Relaxed structures from a DFT study of rock-salt MgO with 4 Be for Mg in 16 formula units; one quasi-random cell, (111) film at 0% biaxial strain

They can include metastable forms, forms that only their symmetry keeps from distorting, and reference structures, such as a clean host or a free molecule. Many lattices were held, and may come from another functional. Learned potentials proposed many of the starting structures, and made any amorphous part.

A crystal, started in the rock salt structure (4 Be, 12 Mg and 16 O atoms), loosely relaxed in PBEsol while clamped as a (111) film:
32
Lattice="4.1238 4.1639 4.097 4.2499 4.2674 -4.2956 -4.0528 4.162 -4.2022" pbc="T T T"
Be 0.654 6.88 -6.837
O 2.21 10.368 -6.402
O 0.248 8.276 -6.285
Mg -1.896 6.294 -4.279
Mg 4.253 8.378 -4.336
Mg 2.102 6.258 -4.219
Mg 0.19 8.297 -4.208
O 4.321 10.493 -4.207
O 0.074 6.272 -4.075
O -2.135 4.214 -4.038
O 2.231 8.4 -4.016
Be 2.658 8.852 -2.554
Be -1.831 4.509 -2.427
O 6.195 10.468 -2.299
Mg 2.247 4.082 -2.208
Mg 4.161 6.184 -2.203
O 4.096 8.271 -2.215
Mg 6.21 8.415 -2.184
O 2.115 10.33 -2.219
O -0.248 4.155 -2.097
O 2.134 6.072 -2.137
Mg 0.126 6.304 -2.061
Be 0.468 8.687 -0.515
Mg 2.133 6.209 -0.15
Mg 4.142 8.387 -0.168
O 4.147 6.237 -0.08
Mg 6.261 6.326 -0.133
O 6.136 8.328 -0.137
O 0.009 1.918 -0.041
O 2.057 4.114 -0.034
Mg 4.037 6.263 1.957
O 4.043 4.185 2.214

A crystal, started in the rock salt structure (4 Be, 12 Mg and 16 O atoms), relaxed in PBEsol while clamped as a (111) film:
32
Lattice="4.1734 4.1619 4.0975 4.2664 4.2667 -4.2954 -4.0694 4.1627 -4.2023" pbc="T T T"
Be -0.059 7.992 -8.036
O 0.334 8.448 -6.531
O -1.765 6.351 -6.339
Be 1.861 7.989 -6.14
O 2.22 8.427 -4.651
O 0.125 6.275 -4.41
Mg 2.294 10.449 -4.403
Mg 2.334 6.382 -4.276
Mg 0.205 8.418 -4.306
Mg 0.098 4.198 -4.182
O 2.466 4.29 -4.191
Mg 4.358 6.463 -2.267
O 0.307 8.394 -2.292
O 0.269 4.269 -2.185
Mg 0.051 6.268 -2.203
O 2.198 6.506 -2.196
O 4.42 8.599 -2.216
O -1.896 2.232 -2.095
Mg 0.18 2.183 -2.071
Mg 2.248 4.269 -2.11
Be 3.851 10.008 -1.856
Be 1.747 8.037 -1.755
O 2.216 8.369 -0.302
Mg 0.074 4.289 -0.066
O 2.234 4.309 -0.074
O 4.32 6.347 -0.148
O 0.105 6.388 -0.124
Mg 2.044 2.077 0.036
O 0.077 2.285 -0.011
Mg 2.192 6.35 -0.012
O 2.133 2.283 2.034
Mg 2.227 4.298 2.051

A crystal, started in the rock salt structure (4 Be, 12 Mg and 16 O atoms), relaxed in r2SCAN+rVV10 while clamped as a (111) film:
32
Lattice="4.1545 4.1414 4.0751 4.2522 4.2489 -4.2803 -4.0478 4.1423 -4.1826" pbc="T T T"
Be -0.07 7.944 -7.989
O 0.337 8.412 -6.503
O -1.749 6.33 -6.315
Be 1.853 7.946 -6.107
O 2.216 8.387 -4.63
O 0.131 6.247 -4.389
Mg 2.289 10.398 -4.393
Mg 2.332 6.353 -4.26
Mg 0.209 8.38 -4.29
Mg 0.114 4.18 -4.165
O 2.448 4.27 -4.174
Mg 4.344 6.436 -2.265
O 0.31 8.354 -2.287
O 0.27 4.25 -2.176
Mg 0.053 6.237 -2.201
O 2.193 6.467 -2.19
O 4.409 8.56 -2.216
O -1.883 2.222 -2.087
Mg 0.184 2.175 -2.065
Mg 2.238 4.257 -2.1
Be 3.827 9.948 -1.847
Be 1.736 7.991 -1.745
O 2.228 8.333 -0.318
O 4.307 6.317 -0.153
Mg 0.078 4.27 -0.07
O 2.226 4.291 -0.075
O 0.108 6.36 -0.131
Mg 2.037 2.071 0.033
O 0.079 2.275 -0.014
Mg 2.191 6.323 -0.016
O 2.125 2.273 2.022
Mg 2.219 4.279 2.036

A crystal, started in the rock salt structure (4 Be, 12 Mg and 16 O atoms), relaxed in LDA while clamped as a (111) film:
32
Lattice="4.1197 4.1117 4.0516 4.2051 4.2094 -4.2345 -4.0247 4.1142 -4.1491" pbc="T T T"
Be -0.054 7.911 -7.943
O 0.313 8.346 -6.435
O -1.756 6.269 -6.253
Be 1.841 7.906 -6.066
O 2.186 8.324 -4.578
O 0.118 6.201 -4.348
Mg 0.193 8.315 -4.251
Mg 2.255 10.325 -4.332
Mg 2.288 6.302 -4.219
Mg 0.091 4.147 -4.129
O 2.421 4.234 -4.137
O 0.29 8.291 -2.253
O 0.253 4.214 -2.152
Mg 0.046 6.192 -2.17
O 2.163 6.422 -2.158
Mg 4.292 6.377 -2.228
O 4.348 8.485 -2.177
O -1.883 2.203 -2.067
Mg 2.217 4.216 -2.083
Mg 0.171 2.151 -2.044
Be 3.807 9.898 -1.834
Be 1.726 7.947 -1.73
O 2.168 8.267 -0.276
Mg 0.065 4.235 -0.06
O 2.197 4.248 -0.067
O 0.098 6.311 -0.111
O 4.255 6.266 -0.135
Mg 2.02 2.056 0.034
O 0.07 2.246 -0.009
Mg 2.156 6.267 -0.007
O 2.105 2.248 2.014
Mg 2.197 4.244 2.031
